Relaxed structures: amorphous SiO2/HfO2 with an oxide layer of 50% Al and 50% Te

Each slab has the added oxide between SiO2 below and HfO2 above. Learned potentials melted, quenched and relaxed it. DFT then relaxed only its middle, for up to 12 steps.

A slab (Al4Hf24O110Si24Te4), relaxed in r2SCAN:
166
Lattice="10.5 0 0 0 10.5 0 0 0 29" pbc="T T F"
O 3.696 0.195 5.108
O 1.957 2.213 5.146
O 0.95 10.071 5.195
O 6.264 9.827 5.308
O 7.103 7.134 5.481
O 8.821 9.131 5.491
Si 2.177 0.62 5.568
O 6.562 4.452 5.576
O 9.173 5.46 5.572
O 1.336 4.87 5.662
O 0.394 7.495 5.823
O 3.919 3.954 5.921
Si 7.304 8.705 5.936
Si 5.102 0.3 5.965
Si 2.313 3.588 6.012
Si 7.601 5.665 6.019
Si 10.387 9.056 5.979
O 5.554 1.892 6.084
Si 0.138 5.901 6.173
Si 5.445 3.518 6.378
O 2.238 0.575 7.177
O 4.855 10.169 7.449
O 6.982 8.707 7.55
O 10.259 9.547 7.522
O 2.057 3.175 7.56
O 7.612 5.646 7.641
O 0.058 5.784 7.787
O 5.776 3.847 7.968
Si 1.889 1.726 8.244
Si 5.565 8.991 8.314
O 4.657 7.613 8.354
O 0.335 1.472 8.64
Si 6.919 4.729 8.772
Si 10.296 10.442 8.85
O 2.132 7.065 9.132
O 8.75 0.535 9.162
Si 0.863 6.018 9.2
O 7.734 3.269 9.251
O 2.837 1.618 9.497
Si 3.501 7.826 9.55
O 3.237 9.451 9.599
O 1.489 4.627 9.76
O 6.069 9.418 9.775
Si 8.186 1.86 9.991
O 6.516 5.514 10.085
O 0.415 9.754 10.18
O 10.27 6.543 10.305
Si 3.283 0.377 10.395
O 4.711 0.877 10.865
O 7.162 1.043 11.014
O 9.226 2.47 11.04
O 4.121 7.474 11.015
Si 5.999 10.446 11.011
Si 1.757 4.137 11.286
O 1.162 2.656 11.583
O 2.371 0.244 11.705
Si 6.886 5.519 11.682
Si 0.904 10.075 11.716
O 3.275 4.207 11.757
O 8.489 5.306 11.828
Si 9.963 5.957 11.804
O 6.52 7.035 12.14
Si 10.226 2.213 12.239
O 0.763 5.078 12.189
Si 5.113 7.849 12.278
O 5.605 9.451 12.276
O 10.39 0.581 12.484
O 6.049 4.439 12.505
O 1.197 8.715 12.504
Al 4.504 3.866 12.957
O 9.953 7.013 13.042
O 4.157 2.128 13.457
O 9.83 3.02 13.553
O 4.426 7.542 13.669
Si 0.684 7.849 13.766
Te 2.319 2.884 14.258
O 6.57 0.467 14.381
Te 8.361 8.639 14.409
O 3.619 4.264 14.531
Hf 4.639 0.499 14.618
O 1.812 7.158 14.621
O 10.247 8.808 14.725
Al 9.154 3.332 15.143
O 2.41 1.189 15.219
O 8.059 7.016 15.22
O 7.431 3.131 15.509
Hf 3.642 7.313 15.547
O 3.806 9.401 15.496
O 9.516 1.646 15.786
O 5.197 6.006 15.808
O 1.429 3.34 15.954
O 9.714 4.778 16.017
O 8.177 9.665 15.965
Hf 7.324 1.223 16.087
O 5.178 1.033 16.461
Al 8.776 6.133 16.59
Hf 0.781 1.436 16.707
Te 5.707 4.663 16.987
O 2.422 6.253 17.221
Hf 1.263 4.663 17.483
O 4.241 8.005 17.45
O 7.34 5.581 17.565
O 9.569 7.375 17.57
Hf 3.988 10.021 17.632
O 0.183 10.352 17.688
O 7.645 0.488 18.004
Hf 8.744 9.269 17.964
O 2.552 1.024 18.06
O 10.291 2.659 18.113
O 7.149 2.933 18.446
O 4.991 5.502 18.546
O 7.123 8.287 18.468
O 2.529 3.771 18.627
O 10.319 5.182 18.702
Hf 3.274 7.082 19.007
O 2.583 9.095 18.973
O 5.307 10.216 18.982
Te 8.883 3.279 19.259
Al 2.981 2.291 19.433
Hf 6.548 6.722 19.392
Hf 1.088 10.282 19.527
Hf 6.443 1.145 19.619
Hf 10.16 6.925 19.592
O 9.947 9.034 19.599
O 4.695 2.089 20.002
O 1.562 6.997 20.118
O 1.504 1.63 20.215
O 8.489 1.653 20.196
O 4.857 7.356 20.195
O 8.333 6.697 20.254
O 3.138 0.419 21.846
O 6.643 0.419 21.846
O 10.142 0.419 21.847
O 3.146 5.67 21.846
O 6.648 5.669 21.843
O 10.143 5.668 21.845
O 3.147 2.947 22.046
O 6.649 2.948 22.043
O 10.146 2.947 22.044
O 3.146 8.198 22.04
O 6.644 8.197 22.038
O 10.146 8.197 22.04
Hf 1.395 1.835 22.332
Hf 4.898 1.837 22.33
Hf 8.396 1.835 22.332
Hf 1.396 7.086 22.327
Hf 4.895 7.085 22.326
Hf 8.395 7.085 22.325
Hf 3.147 4.421 23.432
Hf 6.649 4.424 23.43
Hf 10.146 4.421 23.432
Hf 3.144 9.672 23.43
Hf 6.644 9.67 23.429
Hf 10.144 9.671 23.43
O 1.393 0.467 23.804
O 4.893 0.468 23.802
O 8.394 0.468 23.807
O 1.397 5.716 23.801
O 4.898 5.717 23.799
O 8.396 5.72 23.803
O 8.393 8.527 23.849
O 1.395 3.275 23.86
O 4.899 3.277 23.857
O 8.397 3.278 23.857
O 1.395 8.526 23.852
O 4.896 8.525 23.853

A slab (Al4Hf24O110Si24Te4), relaxed in r2SCAN:
166
Lattice="10.5 0 0 0 10.5 0 0 0 29" pbc="T T F"
O 8.274 3.358 5.08
O 6.327 1.685 5.162
O 5.627 4.313 5.396
O 10.084 5.055 5.489
O 4.597 10.316 5.521
O 1.891 0.118 5.62
Si 6.782 3.162 5.652
O 0.167 2.249 5.795
Si 9.652 3.538 5.936
O 1.067 7.062 5.942
O 9.786 10.264 5.921
O 9.02 7.674 5.962
O 7.184 9.766 6.024
Si 5.993 0.391 6.089
O 3.303 5.57 6.237
O 3.271 8.268 6.161
Si 3.222 9.884 6.242
Si 0.534 0.724 6.324
Si 10.114 6.482 6.3
Si 8.67 9.215 6.452
Si 4.653 4.762 6.661
Si 2.508 6.942 6.654
O 6.888 3.154 7.28
O 4.352 3.371 7.498
O 9.363 3.619 7.519
O 5.704 0.952 7.613
O 5.41 5.811 7.627
O 3.261 10.345 7.794
O 9.987 6.098 7.892
O 0.81 0.624 7.953
Si 5.638 2.513 8.086
O 8.748 9.251 8.074
O 2.224 7.022 8.246
Si 9.175 4.836 8.558
O 6.569 7.898 8.572
Si 2.168 0.381 8.843
O 7.698 5.417 8.822
Si 6.348 6.304 8.827
Si 7.709 8.877 9.264
O 1.713 9.44 9.538
O 6.075 2.308 9.606
Si 1.988 7.826 9.643
O 2.555 1.691 9.749
O 7.028 10.267 9.739
O 8.583 1.974 9.993
O 9.81 4.634 10.035
O 1.782 4.289 10.167
Si 7.103 1.259 10.278
O 4.289 3.738 10.317
O 5.711 5.891 10.314
O 0.788 6.899 10.274
O 8.425 8.152 10.514
Si 2.831 3.11 10.578
Si 0.648 5.357 10.722
O 3.197 7.717 10.702
Te 9.965 2.37 11.217
O 10.363 0.527 11.285
Si 5.267 4.65 11.282
O 6.794 1.321 11.848
O 6.565 3.899 11.949
O 2.71 2.813 12.178
Si 3.066 8.338 12.229
Si 8.519 8.299 12.162
O 2.041 9.638 12.202
O 0.478 5.24 12.296
O 10.013 8.869 12.545
Si 0.534 10.089 12.469
O 4.312 4.863 12.594
O 4.481 8.892 12.629
O 7.35 9.282 12.638
O 8.839 2.742 12.677
Si 7.163 2.612 12.76
O 8.395 6.927 12.984
O 2.35 7.272 13.175
Si 3.346 3.771 13.38
Al 1.382 5.96 13.617
Al 5.898 9.05 13.554
O 0.61 0.662 13.721
O 2.252 4.578 14.207
O 6.835 2.323 14.269
O 4.069 2.824 14.495
Al 7.781 7.167 14.607
O 6.053 7.532 14.557
O 5.67 10.112 14.933
O 0.416 6.258 15.15
Te 1.562 0.232 15.362
O 8.13 5.631 15.426
O 0.627 9.103 15.351
Al 6.439 1.073 15.467
O 8.249 8.628 15.466
Te 9.752 4.765 15.599
O 3.331 7.885 15.938
Te 4.419 3.658 16.325
Hf 5.203 8.2 16.33
O 0.213 0.965 16.387
Hf 9.265 9.837 16.539
O 7.807 0.965 16.599
O 5.506 2.102 16.629
Hf 1.523 7.592 16.721
O 2.854 2.966 17.116
O 9.769 4.822 17.429
O 10.007 7.984 17.445
O 5.768 6.79 17.584
O 5.512 9.663 17.64
O 1.941 9.292 17.718
O 2.033 6.018 17.786
O 5.664 4.034 18.078
Hf 7.074 2.459 18.225
O 9.007 9.991 18.528
O 9.044 2.529 18.698
Hf 2.251 2.585 19.032
Hf 5.943 5.692 19.225
O 3.444 1.071 19.255
O 7.998 6.314 19.255
Hf 9.309 7.914 19.3
Hf 9.336 4.721 19.448
O 0.818 1.128 19.523
O 6.924 1.091 19.547
Hf 5.747 9.903 19.524
Hf 2.203 9.989 19.515
Hf 2.311 5.725 19.712
O 0.116 6.376 19.742
Hf 9.379 0.887 19.788
O 4.133 6.378 19.785
O 3.408 3.881 19.904
O 7.392 3.92 19.921
O 0.668 3.815 19.97
O 7.333 8.801 20.058
O 0.39 9.039 20.12
O 3.936 9.079 20.075
O 2.162 5.034 21.68
O 5.663 5.038 21.681
O 9.155 5.038 21.682
O 2.162 10.283 21.675
O 5.663 10.286 21.677
O 9.153 10.287 21.676
O 2.165 2.507 21.871
O 5.667 2.51 21.876
O 9.165 2.511 21.874
O 2.164 7.757 21.873
O 5.665 7.759 21.877
O 9.163 7.76 21.874
Hf 0.415 3.623 22.162
Hf 3.915 3.623 22.162
Hf 7.415 3.627 22.165
Hf 0.415 8.871 22.158
Hf 3.916 8.872 22.159
Hf 7.414 8.877 22.162
Hf 2.165 1.035 23.258
Hf 5.666 1.037 23.262
Hf 9.164 1.038 23.261
Hf 2.165 6.286 23.263
Hf 5.666 6.287 23.266
Hf 9.163 6.288 23.265
O 0.413 4.992 23.633
O 3.915 4.992 23.636
O 7.412 4.994 23.644
O 0.412 10.242 23.628
O 3.914 10.241 23.631
O 7.413 10.243 23.638
O 0.416 2.183 23.687
O 3.914 2.182 23.688
O 7.416 2.184 23.689
O 0.415 7.434 23.688
O 3.914 7.434 23.69
O 7.416 7.436 23.691

A slab (Al4Hf24O110Si24Te4), relaxed in r2SCAN:
166
Lattice="10.5 0 0 0 10.5 0 0 0 30" pbc="T T F"
O 10.432 10.447 5.432
O 2.629 0.649 5.533
O 0.204 5.222 5.53
O 2.8 4.302 5.65
O 7.85 9.579 5.556
O 0.784 2.546 5.711
O 8.093 5.905 5.721
O 5.471 4.987 5.762
O 6.049 7.687 5.915
O 9.876 7.841 5.884
O 5.212 10.276 5.929
Si 1.084 0.961 6.014
Si 1.238 4.073 6.112
Si 9.383 9.387 6.125
O 4.524 2.376 6.246
Si 6.55 6.152 6.228
Si 9.622 6.257 6.231
Si 4.257 4.004 6.345
Si 6.425 9.243 6.313
Si 4.026 0.804 6.402
O 1.032 0.646 7.602
O 1.184 4.244 7.723
O 9.28 9.691 7.731
O 6.723 6.075 7.823
O 9.85 6.064 7.849
O 3.598 0.367 7.935
O 4.113 4.438 7.903
O 6.734 9.429 7.915
Si 2.177 0.593 8.724
Si 0.467 5.274 8.743
Si 8.024 10.09 8.679
O 7.815 1.216 8.769
O 5.628 2.714 9.049
Si 4.661 3.984 9.329
Si 6.719 6.118 9.425
O 1.213 6.55 9.42
O 1.971 1.957 9.534
Si 6.86 2.015 9.845
O 3.664 7.163 9.846
O 1.849 9.933 9.802
O 0.612 4.2 10.05
O 5.607 5.089 10.002
O 6.261 7.535 10.028
O 8.132 5.597 10.073
O 8.212 9.406 10.089
O 3.389 3.854 10.283
Si 1.896 3.254 10.479
Si 2.278 6.815 10.597
O 4.569 9.473 10.63
Si 4.84 7.884 10.714
O 6.302 0.863 10.789
O 7.548 3.143 10.809
Si 1.4 9.584 11.316
Si 8.002 4.612 11.387
O 10.326 9.531 11.52
Si 5.116 0.158 11.583
O 1.919 8.077 11.589
Si 8.723 9.44 11.606
O 4.038 1.369 11.701
O 2.419 5.683 11.745
O 1.83 2.723 12.051
O 8.282 0.408 12.214
O 9.359 4.285 12.197
O 4.712 7.392 12.253
O 8.173 8.18 12.377
O 1.939 0.096 12.465
O 7.095 5.437 12.485
Si 2.743 1.493 12.656
O 5.475 10.041 13.007
Te 10.445 5.538 13.339
Te 9.277 1.465 13.422
Hf 3.386 6.34 13.379
Al 7.596 6.933 13.406
Te 6.129 3.555 14.053
O 3.305 1.704 14.163
O 7.818 2.393 14.163
O 4.505 5.037 14.303
O 9.043 6.346 14.284
Al 5.131 8.968 14.324
O 0.115 4.082 14.521
O 1.663 6.257 14.498
O 6.404 7.649 14.541
O 9.349 10.439 14.521
O 3.919 7.721 14.858
O 0.976 1.354 15.237
O 6.761 4.774 15.316
Si 4.253 1.272 15.444
O 5.452 2.389 15.403
O 1.387 9.116 15.399
O 4.647 10.211 15.512
Hf 5.473 6.329 15.853
Te 0.13 10.379 16.122
Hf 0.534 3.119 16.176
Hf 1.9 7.378 16.248
O 9.534 1.874 16.644
O 3.629 1.488 16.932
O 3.661 6.202 16.9
O 0.168 6.873 17.158
O 6.831 6.694 17.279
O 1.959 3.63 17.528
O 9.994 4.23 17.599
O 1.486 0.468 17.681
O 7.498 4.211 17.949
O 7.321 0.899 18.031
Hf 8.761 5.945 17.953
O 2.115 8.301 18.034
Hf 8.469 2.485 18.208
Al 3.335 2.665 18.222
O 5.018 8.712 18.199
Hf 3.561 9.985 18.191
O 4.445 3.981 18.515
Al 3.732 5.675 18.57
O 8.732 7.852 18.638
O 4.816 0.864 19.121
Hf 0.312 7.828 19.122
Hf 6.553 7.823 19.139
Hf 0.827 4.233 19.301
Si 6.422 0.861 19.442
O 5.144 6.244 19.394
Hf 0.829 0.728 19.53
O 10.105 2.394 19.475
Hf 6.211 4.431 19.493
O 2.312 5.715 19.583
O 10.181 5.881 19.57
O 2.358 2.462 19.73
O 10.245 9.657 19.664
O 6.921 2.46 19.805
O 7.628 5.929 19.839
O 6.996 9.815 19.88
O 2.507 9.93 19.898
O 6.366 7.804 21.282
O 1.106 4.267 21.41
O 1.038 7.716 21.395
O 6.303 4.505 21.488
O 3.594 7.845 21.546
O 1.136 0.83 21.559
O 6.406 0.88 21.603
O 3.672 4.383 21.605
O 3.612 0.727 21.691
Hf 2.771 2.591 21.833
Hf 7.598 9.54 21.839
O 8.867 4.084 21.895
Hf 2.565 6.046 21.851
Hf 2.483 9.542 21.915
Hf 7.808 5.91 22.022
O 8.842 7.936 22.066
O 8.917 0.452 22.491
Hf 7.719 2.389 22.981
Hf 5.082 7.818 22.96
Hf 10.445 4.269 23.079
Hf 5.201 4.519 23.114
Hf 0.004 7.611 23.117
Hf 5.133 0.632 23.212
Hf 0.178 0.932 23.212
O 4.358 2.596 23.283
O 1.442 2.595 23.358
O 1.251 6.022 23.421
O 3.938 6.136 23.449
O 6.43 6.348 23.396
O 6.377 9.355 23.408
O 9.311 5.962 23.54
O 3.827 9.479 23.522
O 0.85 9.506 23.565
O 9.529 2.542 23.921
O 6.89 3.875 23.9
O 6.659 1.322 24.22

A slab (Al4Hf24O110Si24Te4), relaxed in r2SCAN:
166
Lattice="10.5 0 0 0 10.5 0 0 0 29" pbc="T T F"
O 8.019 7.15 5.112
O 6.321 9.27 5.217
O 5.318 6.712 5.363
O 4.869 4.063 5.504
O 8.17 0.663 5.567
O 5.598 1.404 5.739
Si 6.573 7.713 5.69
O 0.346 6.641 5.759
O 3.066 2.214 5.917
Si 6.651 0.181 6.004
O 2.818 5.676 6.01
Si 4.449 5.534 6.104
O 0.367 1.914 6.155
Si 4.62 2.615 6.237
Si 9.285 6.987 6.15
O 8.524 3.012 6.336
Si 9.27 1.555 6.432
O 1.88 10.378 6.482
Si 1.857 1.486 6.714
Si 1.638 6.504 6.761
O 9.398 8.479 6.803
O 8.886 5.684 7.033
O 2.342 7.92 7.081
O 6.735 7.722 7.31
Si 8.494 4.187 7.449
O 6.513 10.289 7.602
O 4.791 5.529 7.7
Si 1.972 9.331 7.716
O 9.37 0.597 7.755
O 4.869 2.918 7.838
O 7.057 4.287 8.149
Si 9.541 9.507 8.059
O 1.124 5.967 8.227
O 2.27 1.735 8.302
Si 6.81 8.898 8.419
O 9.59 3.572 8.477
Si 5.484 4.293 8.494
O 0.569 9.319 8.552
O 3.149 9.835 8.708
O 8.341 9.021 9.032
Si 3.026 0.782 9.446
O 5.838 8.784 9.677
Si 0.868 6.009 9.854
O 5.174 4.338 10.027
Si 9.621 3.508 10.089
O 4.458 1.104 10.152
O 0.175 7.415 10.273
O 10.371 4.89 10.46
O 1.987 0.742 10.674
O 10.424 2.255 10.7
O 8.139 3.416 10.658
O 2.216 5.819 10.751
O 5.258 6.627 10.893
Si 5.636 8.154 11.162
Si 5.385 5.131 11.428
Te 9.713 8.609 11.427
Si 1.29 1.941 11.5
O 2.199 3.283 11.472
Si 5.175 1.258 11.614
O 5.782 2.737 11.734
O 6.422 0.329 11.99
Si 7.281 3.29 12.028
Si 2.539 4.781 11.969
O 6.962 8.148 12.03
O 4.402 8.807 12.003
O 6.781 4.857 12.242
O 0.723 9.239 12.29
O 4.094 4.839 12.359
O 9.265 7.277 12.684
O 4.006 1.246 12.798
O 1.163 1.449 13.028
O 7.991 2.301 13.056
Al 7.437 0.629 13.441
O 1.75 5.052 13.376
Al 7.797 7.933 13.514
Si 4.299 8.865 13.631
Al 1.308 10.288 13.573
O 8.431 9.606 13.774
Te 0.9 6.724 13.984
O 2.773 9.316 13.962
O 5.394 9.879 14.241
Te 3.477 2.303 14.316
O 4.573 7.402 14.327
O 10.023 5.813 14.896
O 7.137 7.059 14.851
O 0.434 10.049 15.088
O 7.483 0.873 15.227
O 5.391 5.008 15.159
O 2.8 0.933 15.311
Si 5.636 6.582 15.277
O 5.076 2.256 15.392
O 1.789 7.35 15.458
Hf 9.024 10.075 15.902
Hf 5.716 0.153 16.074
Hf 2.221 9.398 16.204
Al 5.719 3.741 16.297
O 7.163 9.289 16.506
Te 9.805 4.66 16.586
O 7.358 3.313 16.684
O 4.186 9.378 16.706
O 9.538 8.309 16.78
O 5.557 6.939 16.916
O 0.683 5.564 17.4
O 1.708 0.158 17.602
O 8.601 5.866 17.589
O 8.973 0.621 17.725
Hf 7.464 7.732 17.693
O 2.151 7.945 17.784
O 5.914 1.091 17.887
O 5.046 4.131 17.866
Hf 7.722 2.241 18.26
Hf 0.214 7.48 18.331
Hf 4.114 7.808 18.332
O 9.461 3.507 18.417
O 5.983 8.703 18.816
O 8.682 8.376 19.117
Hf 2.021 0.113 19.515
O 0.546 9.102 19.534
Hf 5.389 0.01 19.562
Hf 5.548 4.883 19.561
Hf 8.827 4.993 19.6
O 3.661 9.289 19.568
Hf 9.292 10.218 19.601
O 7.207 3.604 19.716
O 7.12 6.189 19.726
O 4.14 6.359 19.741
O 10.395 6.279 19.922
O 7.379 0.805 19.979
O 0.258 1.092 20.047
O 3.771 1.22 20.007
O 2 5.103 21.672
O 5.496 5.104 21.674
O 9.005 5.106 21.674
O 1.996 10.354 21.666
O 5.505 10.355 21.667
O 9 10.356 21.667
O 2.004 2.382 21.855
O 5.499 2.383 21.86
O 9.002 2.382 21.86
O 2.001 7.628 21.864
O 5.5 7.63 21.862
O 8.999 7.631 21.862
Hf 0.252 1.263 22.147
Hf 3.75 1.264 22.145
Hf 7.25 1.265 22.148
Hf 0.25 6.512 22.157
Hf 3.75 6.511 22.157
Hf 7.249 6.514 22.154
Hf 2.003 3.847 23.253
Hf 5.5 3.847 23.255
Hf 9.003 3.847 23.253
Hf 2 9.098 23.251
Hf 5.501 9.099 23.251
Hf 9 9.102 23.252
O 0.255 5.14 23.631
O 3.746 5.138 23.63
O 7.251 5.141 23.625
O 0.249 10.392 23.622
O 3.748 10.388 23.613
O 7.252 10.394 23.623
O 0.254 2.698 23.673
O 3.75 2.694 23.68
O 7.25 2.7 23.676
O 3.753 7.948 23.683
O 0.248 7.95 23.679
O 7.249 7.951 23.68

A slab (Al4Hf24O110Si24Te4), relaxed in r2SCAN:
166
Lattice="10.5 0 0 0 10.5 0 0 0 29" pbc="T T F"
O 5.676 0.878 5.097
O 5.989 3.707 5.229
O 4.788 8.552 5.313
O 7.83 5.786 5.505
O 5.156 6.067 5.86
Si 5.198 10.013 5.916
Si 5.959 2.256 5.979
Si 6.423 5.077 6.005
O -0.001 6.681 5.952
O 2.629 6.923 5.992
Si 4.192 7.309 6.219
O 2.158 2.069 6.374
O 1.403 4.589 6.369
Si 8.938 6.659 6.36
O 8.448 8.192 6.353
O 8.978 0.225 6.588
O 7.445 2.252 6.603
O 3.774 10.405 6.585
Si 1.363 6.176 6.692
O 10.113 2.678 6.895
O 6.44 9.789 6.938
O 4.737 2.256 7.08
Si 1.163 3.161 7.055
Si 8.029 9.513 7.145
Si 3.377 1.341 7.169
Si 8.837 1.728 7.2
O 6.666 4.734 7.599
O 4.245 7.67 7.817
O 8.926 6.031 7.87
O 1.363 6.406 8.32
O 6.693 7.176 8.441
O 1.645 3.34 8.611
Si 7.486 5.762 8.554
O 2.813 1.052 8.667
O 8.643 1.626 8.807
O 8.263 9.516 8.756
Si 5.213 7.354 9.057
Si 1.413 4.9 9.255
O 4.857 5.951 9.743
Si 8.323 0.346 9.768
O 7.681 5.114 9.999
O 5.308 8.659 10.015
Si 2.633 0.414 10.143
O 0.08 4.895 10.181
O 2.603 4.918 10.333
O 2.055 9.39 10.342
O 6.863 0.287 10.505
O 4.167 0.443 10.661
O 9.453 0.566 10.937
Si 3.775 5.815 10.93
Si 5.471 10.015 10.858
O 1.564 1.289 11.001
O 0.667 7.245 11.112
O 3.288 7.299 11.239
Si 1.959 8.18 11.435
Si 7.623 5.518 11.546
Si 0.077 5.807 11.531
Si 0.184 1.158 11.876
O 6.456 6.592 11.9
O 9.065 6.019 12.045
O 4.345 5.135 12.269
O 5.432 9.757 12.488
O 0.032 2.646 12.58
O 7.001 4.383 12.559
O 0.856 5.119 12.786
O 4.779 1.811 13.035
Si 5.785 5.433 12.991
O 1.895 8.518 12.989
O 0.219 0.156 13.114
Si 4.814 0.311 13.575
Si 0.854 3.672 13.552
O 2.339 3.226 13.966
Al 0.748 9.286 13.972
Al 4.032 2.898 14.149
O 9.69 8.325 14.22
O 6.134 6.479 14.293
Te 7.749 9.576 14.289
O 3.424 10.429 14.307
O 5.101 4.321 14.393
O 6.098 0.212 14.755
O 0.005 3.971 14.992
O 8.704 0.415 15.137
Te 9.519 6.82 15.429
O 4.319 2.017 15.688
O 0.92 9.74 15.702
Te 5.705 5.462 15.84
O 0.842 6.933 15.836
O 7.587 8.466 15.787
O 0.928 1.656 15.993
Hf 2.758 0.584 16.127
O 7.327 4.598 16.066
Al 10.028 0.574 16.252
Al 5.661 0.887 16.429
Te 0.424 3.393 16.81
O 4.447 10.123 16.784
O 9.326 2.29 17.065
O 9.395 7.555 17.239
Hf 0.981 8.327 17.443
O 6.019 2.271 17.63
O 2.765 7.421 17.648
O 6.71 10.444 17.648
O 9.47 4.761 17.725
O 9.691 10.099 17.742
O 2.922 1.906 17.765
O 2.907 4.714 17.8
O 6.021 7.729 17.914
O 2.265 9.92 17.912
Hf 7.745 3.607 18.036
Hf 7.825 8.772 18.021
O 5.962 4.751 18.167
Hf 4.221 8.675 18.218
Hf 4.276 3.37 18.35
O 0.716 7.228 19.119
O 0.732 1.971 19.215
Hf 2.57 5.947 19.31
Hf 2.424 0.846 19.438
Hf 6.209 0.907 19.434
O 7.942 2.028 19.403
Hf 9.684 5.927 19.428
O 7.974 7.223 19.418
Hf 9.697 0.789 19.476
Hf 6.103 6.255 19.5
O 4.286 7.168 19.68
O 4.432 1.954 19.776
O 7.884 4.69 19.822
O 4.425 9.934 19.771
O 7.832 9.918 19.842
O 0.85 4.825 19.922
O 4.227 4.649 19.963
O 0.797 10.041 19.98
O 2.596 0.61 21.542
O 6.095 0.614 21.542
O 9.588 0.615 21.543
O 2.597 5.86 21.541
O 6.094 5.863 21.541
O 9.588 5.864 21.541
O 2.6 3.334 21.733
O 6.1 3.337 21.738
O 9.6 3.338 21.739
O 2.601 8.585 21.734
O 6.101 8.587 21.739
O 9.599 8.589 21.739
Hf 0.85 4.451 22.025
Hf 4.35 4.452 22.025
Hf 7.849 4.454 22.028
Hf 0.851 9.701 22.026
Hf 4.351 9.701 22.027
Hf 7.849 9.704 22.03
Hf 2.6 1.865 23.125
Hf 6.1 1.866 23.128
Hf 9.599 1.868 23.128
Hf 2.6 7.114 23.124
Hf 6.1 7.114 23.127
Hf 9.599 7.117 23.127
O 0.847 0.572 23.495
O 4.351 0.571 23.498
O 7.845 0.575 23.503
O 0.847 5.821 23.493
O 4.35 5.82 23.497
O 7.845 5.824 23.5
O 0.852 3.013 23.552
O 4.348 3.013 23.552
O 7.851 3.016 23.554
O 0.852 8.262 23.551
O 4.349 8.262 23.553
O 7.851 8.265 23.554
